Relaxed structures: P63/mmc Zr(0001) on Fd-3m MgAl2O4(111)

6 cells of Zr(0001) on 2 of MgAl2O4(111), with [1-100] along [1-10]; the film is strained by +1.7% and +1.7% in the plane and −1.0% along its normal. The learned potential PET-MAD placed the film on the substrate, for up to three pairs of terminations. DFT then relaxed up to 6 Å on each side of the interface, with the rest of the substrate held and the rest of the film rigid, and the same atoms of each slab alone.

The interface (Al32Mg16O64Zr30), relaxed in r2SCAN+rVV10:
142
Lattice="-2.8502 4.9368 0 -8.5507 -4.9368 0 0 0 43.2" pbc="T T F"
Al -5.713 3.282 6.659
Mg -5.799 -3.348 7.038
Mg -2.748 1.707 7.113
O -2.879 -0.136 7.441
O -4.407 2.514 7.448
O -4.177 -2.411 7.46
O -7.181 -2.414 7.739
O -8.531 -0.075 7.742
O -9.865 -2.407 7.784
O -5.688 0.008 7.775
O -2.866 4.926 7.768
Al -8.509 -3.26 8.639
Al -9.927 -0.804 8.639
Al -7.168 -0.848 8.609
Al -4.369 -0.79 8.746
Al -5.72 1.55 8.748
Al -1.313 -0.759 8.772
O -2.849 -1.643 9.534
O -8.523 -1.63 9.717
O -4.382 0.762 9.818
O -7.317 -4.224 9.867
O -5.647 -1.461 9.879
O -1.308 0.702 9.873
O -6.938 0.78 9.881
O -2.896 3.453 9.874
Mg -5.743 -3.316 10.447
Mg -2.808 1.669 10.497
Al -8.542 -4.932 11.049
Al -5.72 -0.011 11.07
Mg -8.552 -1.647 11.61
Mg -2.849 -1.645 11.562
O -8.551 -3.468 12.291
O -10.129 -0.734 12.291
O -6.972 -0.734 12.291
O -4.429 -0.734 12.291
O -1.272 -0.734 12.291
O -5.7 1.469 12.291
O -5.7 -3.291 12.416
O -2.85 1.646 12.416
Al -7.126 -4.114 13.392
Al -5.7 -1.646 13.392
Al -7.126 0.823 13.392
Al -4.275 0.823 13.392
Al -1.425 0.823 13.392
Al -2.85 3.291 13.392
O -5.7 0 14.368
O 0 0 14.368
O -6.972 -2.557 14.493
O -4.429 -2.557 14.493
O -8.551 0.177 14.493
O -2.85 0.177 14.493
O -4.122 2.38 14.493
O -1.578 2.38 14.493
Mg -8.551 -1.646 15.138
Mg -2.85 -1.646 15.138
Al -5.7 -3.291 15.72
Al -2.85 1.646 15.72
Mg -5.7 0 16.301
Mg 0 0 16.301
O -6.972 -4.026 16.946
O -5.701 -1.823 16.946
O -7.279 0.911 16.946
O -4.122 0.911 16.946
O -1.578 0.911 16.946
O -2.85 3.114 16.946
O -8.551 -1.646 17.071
O -2.85 -1.646 17.071
Al -7.126 -2.468 18.047
Al -4.275 -2.468 18.047
Al -8.551 0 18.047
Al -2.85 0 18.047
Al -4.275 2.468 18.047
Al -1.425 2.468 18.047
O -5.7 -3.291 19.023
O -2.85 1.646 19.023
O -8.551 -3.114 19.148
O -9.823 -0.911 19.148
O -7.279 -0.911 19.148
O -4.122 -0.911 19.148
O -1.578 -0.911 19.148
O -5.7 1.822 19.148
Mg -5.702 -0.002 19.707
Mg -8.55 -4.936 19.805
Al -5.678 3.298 20.325
Al -8.572 -1.65 20.381
Mg -5.721 -3.295 20.943
Mg -2.818 1.654 20.959
O -7.301 -2.38 21.636
O -8.559 -0.177 21.636
O -2.818 -0.195 21.583
O -5.686 -0.032 21.626
O -6.946 2.543 21.557
O -4.409 2.582 21.593
O -9.824 -2.354 21.686
O -8.558 -4.917 21.774
Al -7.113 -0.833 22.635
Al -4.246 -0.84 22.583
Al -5.667 1.638 22.579
Al -1.421 -0.809 22.717
Al -8.554 -3.288 22.803
Al -9.998 -0.768 22.794
O -4.372 0.736 23.596
O -5.641 -1.485 23.703
O -6.894 0.716 23.663
O -7.241 -4.129 23.819
O -8.572 -1.614 23.836
O -1.348 0.762 23.822
O -5.724 3.257 23.754
O -2.885 3.494 23.866
Mg -8.439 1.613 24.309
Mg -2.934 1.668 24.445
Al -5.567 0.016 24.774
Zr -0.652 -0.208 25.647
Zr -3.214 -1.829 26.004
Zr -9.01 -1.632 25.958
Zr -6.826 -3.734 26.847
Zr -6.877 0.31 27.12
Zr -3.917 0.98 27.083
Zr -2.63 3.177 28.76
Zr -5.46 -1.973 28.936
Zr -8.693 -3.607 28.964
Zr -2.57 -0.545 29.015
Zr -8.574 -0.426 29.158
Zr -5.572 1.312 29.377
Zr -6.564 -3.655 31.579
Zr -9.414 -2.009 31.579
Zr -3.714 -2.009 31.579
Zr -6.564 -0.364 31.579
Zr -0.863 -0.364 31.579
Zr -3.714 1.282 31.579
Zr -8.465 -3.657 34.168
Zr -5.614 -2.011 34.168
Zr -8.465 -0.366 34.168
Zr -2.764 -0.365 34.168
Zr -5.614 1.28 34.168
Zr -2.764 2.926 34.168
Zr -6.569 -3.655 36.573
Zr -9.42 -2.009 36.573
Zr -3.719 -2.009 36.573
Zr -6.569 -0.363 36.573
Zr -0.869 -0.363 36.573
Zr -3.719 1.282 36.573

The strained slab of P63/mmc Zr(0001) alone (Zr30), relaxed in r2SCAN+rVV10:
30
Lattice="-2.8502 4.9368 0 -8.5507 -4.9368 0 0 0 23.04" pbc="T T F"
Zr -6.8 -3.653 6.546
Zr -9.65 -2.007 6.546
Zr -3.949 -2.007 6.546
Zr -6.8 -0.362 6.546
Zr -1.099 -0.362 6.546
Zr -3.949 1.284 6.546
Zr -8.696 -3.657 8.928
Zr -5.846 -2.012 8.928
Zr -8.696 -0.366 8.928
Zr -2.996 -0.366 8.928
Zr -5.846 1.28 8.928
Zr -2.996 2.925 8.928
Zr -6.788 -3.67 11.516
Zr -9.639 -2.025 11.516
Zr -3.938 -2.025 11.516
Zr -6.788 -0.379 11.516
Zr -1.088 -0.379 11.516
Zr -3.938 1.266 11.516
Zr -8.689 -3.672 14.105
Zr -5.839 -2.026 14.105
Zr -8.689 -0.381 14.105
Zr -2.989 -0.381 14.105
Zr -5.839 1.265 14.105
Zr -2.989 2.91 14.105
Zr -6.794 -3.67 16.51
Zr -9.644 -2.025 16.51
Zr -3.944 -2.025 16.51
Zr -6.794 -0.379 16.51
Zr -1.093 -0.379 16.51
Zr -3.944 1.267 16.51
